Relaxed structures: Sc2O

In Sc2O, a fraction x of the Sc atoms was replaced by Y. Every composition used one cell of 12 atoms with 8 of these sites, and the atoms and the lattice relaxed.

Sc2O (Fddd), relaxed in r2SCAN (our DFT code):
{"group": "Fddd", "origin": 2, "cell": {"a": 6.179, "b": 6.179, "c": 9.747}, "sites": [["O", "8a", 0.125, 0.125, 0.125], ["Sc", "16g", 0.125, 0.125, 0.3574]]}

Sc2O (Fddd), relaxed in PBEsol (our DFT code):
{"group": "Fddd", "origin": 2, "cell": {"a": 6.15, "b": 6.153, "c": 9.586}, "sites": [["O", "8a", 0.125, 0.125, 0.125], ["Sc", "16g", 0.125, 0.125, 0.358]]}

Sc2O (Fddd), relaxed in MS-PBEl (VASP):
{"group": "Fddd", "origin": 2, "cell": {"a": 6.247, "b": 6.26, "c": 9.796}, "sites": [["O", "8b", 0.125, 0.125, 0.625], ["Sc", "16g", 0.125, 0.125, 0.39]]}

Sc2O (Fddd), relaxed in r2SCAN+D3(BJ)-ATM (our DFT code):
{"group": "Fddd", "origin": 2, "cell": {"a": 6.16, "b": 6.161, "c": 9.704}, "sites": [["O", "8a", 0.125, 0.125, 0.125], ["Sc", "16g", 0.125, 0.125, 0.3577]]}

Sc2O (Fddd), relaxed in HSE06 (our DFT code):
{"group": "Fddd", "origin": 2, "cell": {"a": 6.164, "b": 6.166, "c": 9.76}, "sites": [["O", "8b", 0.125, 0.125, 0.625], ["Sc", "16g", 0.125, 0.125, 0.3923]]}

Sc2O (Fddd), relaxed in HSE12 (our DFT code):
{"group": "Fddd", "origin": 2, "cell": {"a": 6.151, "b": 6.153, "c": 9.768}, "sites": [["O", "8b", 0.125, 0.125, 0.625], ["Sc", "16g", 0.125, 0.125, 0.3924]]}

Y3Sc5O4 (C2), relaxed in PBEsol (our DFT code):
{"group": "C2", "cell": {"a": 6.382, "b": 9.928, "c": 6.377, "beta": 92.7}, "sites": [["O", "2a", 0, 0.4942, 0], ["O", "2b", 0, 0.0048, 0.5], ["O", "4c", 0.2345, 0.2547, 0.2429], ["Sc", "2a", 0, 0.2677, 0], ["Sc", "2a", 0, 0.7291, 0], ["Sc", "2b", 0, 0.231, 0.5], ["Sc", "4c", 0.2408, 0.4835, 0.2569], ["Y", "2b", 0, 0.7636, 0.5], ["Y", "4c", 0.2395, 0.0166, 0.2399]]}

Y3Sc5O4 (C2), relaxed in HSE06 (our DFT code):
{"group": "C2", "cell": {"a": 6.4, "b": 10.148, "c": 6.396, "beta": 92.91}, "sites": [["O", "2a", 0, 0.4911, 0], ["O", "2b", 0, 0.0055, 0.5], ["O", "4c", 0.2334, 0.2545, 0.2434], ["Sc", "2a", 0, 0.265, 0], ["Sc", "2a", 0, 0.7282, 0], ["Sc", "2b", 0, 0.2317, 0.5], ["Sc", "4c", 0.241, 0.4835, 0.2556], ["Y", "2b", 0, 0.7668, 0.5], ["Y", "4c", 0.2409, 0.0178, 0.2418]]}

Y5Sc3O4 (C2), relaxed in PBEsol (our DFT code):
{"group": "C2", "cell": {"a": 6.496, "b": 10.165, "c": 6.496, "beta": 91.59}, "sites": [["O", "2a", 0, 0.5048, 0], ["O", "2b", 0, 0.9954, 0.5], ["O", "4c", 0.2356, 0.7528, 0.7625], ["Sc", "2a", 0, 0.7306, 0], ["Sc", "4c", 0.2407, 0.9833, 0.7579], ["Y", "2a", 0, 0.2668, 0], ["Y", "2b", 0, 0.2324, 0.5], ["Y", "2b", 0, 0.7659, 0.5], ["Y", "4c", 0.2434, 0.516, 0.7452]]}

Y5Sc3O4 (C2), relaxed in MS-PBEl (VASP):
{"group": "C2", "cell": {"a": 6.59, "b": 10.434, "c": 6.589, "beta": 92.16}, "sites": [["O", "2a", 0, 0.5042, 0], ["O", "2b", 0, 0.9942, 0.5], ["O", "4c", 0.2345, 0.7512, 0.763], ["Sc", "2a", 0, 0.7324, 0], ["Sc", "4c", 0.2387, 0.9858, 0.7601], ["Y", "2a", 0, 0.2663, 0], ["Y", "2b", 0, 0.2294, 0.5], ["Y", "2b", 0, 0.767, 0.5], ["Y", "4c", 0.2407, 0.5163, 0.7431]]}

Y5Sc3O4 (C2), relaxed in r2SCAN+D3(BJ)-ATM (our DFT code):
{"group": "C2", "cell": {"a": 6.522, "b": 10.339, "c": 6.521, "beta": 91.74}, "sites": [["O", "2a", 0, 0.5048, 0], ["O", "2b", 0, 0.994, 0.5], ["O", "4c", 0.2354, 0.7521, 0.7627], ["Sc", "2a", 0, 0.732, 0], ["Sc", "4c", 0.241, 0.9837, 0.7572], ["Y", "2a", 0, 0.268, 0], ["Y", "2b", 0, 0.2292, 0.5], ["Y", "2b", 0, 0.7667, 0.5], ["Y", "4c", 0.2433, 0.5169, 0.746]]}

Y5Sc3O4 (C2), relaxed in HSE06 (our DFT code):
{"group": "C2", "cell": {"a": 6.522, "b": 10.413, "c": 6.523, "beta": 91.99}, "sites": [["O", "2a", 0, 0.5047, 0], ["O", "2b", 0, 0.9932, 0.5], ["O", "4c", 0.2342, 0.7517, 0.7639], ["Sc", "2a", 0, 0.7336, 0], ["Sc", "4c", 0.2408, 0.9844, 0.7562], ["Y", "2a", 0, 0.2682, 0], ["Y", "2b", 0, 0.2272, 0.5], ["Y", "2b", 0, 0.7665, 0.5], ["Y", "4c", 0.2431, 0.5172, 0.7466]]}

Y5Sc3O4 (C2), relaxed in HSE12 (our DFT code):
{"group": "C2", "cell": {"a": 6.508, "b": 10.43, "c": 6.512, "beta": 91.95}, "sites": [["O", "2a", 0, 0.5047, 0], ["O", "2b", 0, 0.9925, 0.5], ["O", "4c", 0.2338, 0.7518, 0.7642], ["Sc", "2a", 0, 0.7345, 0], ["Sc", "4c", 0.2409, 0.9842, 0.7559], ["Y", "2a", 0, 0.2687, 0], ["Y", "2b", 0, 0.2263, 0.5], ["Y", "2b", 0, 0.7664, 0.5], ["Y", "4c", 0.2431, 0.5175, 0.7469]]}

Y7ScO4 (C2), relaxed in PBEsol (our DFT code):
{"group": "C2", "cell": {"a": 6.609, "b": 10.392, "c": 6.605, "beta": 91.85}, "sites": [["O", "2a", 0, 0.4931, 0], ["O", "2b", 0, 0.0022, 0.5], ["O", "4c", 0.2344, 0.2518, 0.2386], ["Sc", "2a", 0, 0.2671, 0], ["Y", "2a", 0, 0.7334, 0], ["Y", "2b", 0, 0.2331, 0.5], ["Y", "2b", 0, 0.7647, 0.5], ["Y", "4c", 0.2399, 0.0181, 0.2405], ["Y", "4c", 0.2416, 0.4833, 0.2566]]}

Y7ScO4 (C2), relaxed in HSE06 (our DFT code):
{"group": "C2", "cell": {"a": 6.647, "b": 10.64, "c": 6.643, "beta": 92.25}, "sites": [["O", "2a", 0, 0.4933, 0], ["O", "2b", 0, 0.003, 0.5], ["O", "4c", 0.2337, 0.2523, 0.2375], ["Sc", "2a", 0, 0.2632, 0], ["Y", "2a", 0, 0.7313, 0], ["Y", "2b", 0, 0.232, 0.5], ["Y", "2b", 0, 0.7683, 0.5], ["Y", "4c", 0.2409, 0.0201, 0.2432], ["Y", "4c", 0.242, 0.4821, 0.2545]]}

Y2O (Fddd), relaxed in MS-PBEl (VASP):
{"group": "Fddd", "origin": 2, "cell": {"a": 6.759, "b": 6.765, "c": 10.741}, "sites": [["O", "8a", 0.125, 0.125, 0.125], ["Y", "16g", 0.125, 0.125, 0.3579]]}

Y2O (Fddd), relaxed in r2SCAN+D3(BJ)-ATM (our DFT code):
{"group": "Fddd", "origin": 2, "cell": {"a": 6.697, "b": 6.701, "c": 10.675}, "sites": [["O", "8a", 0.125, 0.125, 0.125], ["Y", "16g", 0.125, 0.125, 0.3573]]}

Y2O (Fddd), relaxed in HSE06 (our DFT code):
{"group": "Fddd", "origin": 2, "cell": {"a": 6.711, "b": 6.713, "c": 10.721}, "sites": [["O", "8a", 0.125, 0.125, 0.125], ["Y", "16g", 0.125, 0.125, 0.3566]]}

Y2O (Fddd), relaxed in HSE12 (our DFT code):
{"group": "Fddd", "origin": 2, "cell": {"a": 6.701, "b": 6.703, "c": 10.734}, "sites": [["O", "8a", 0.125, 0.125, 0.125], ["Y", "16g", 0.125, 0.125, 0.3561]]}
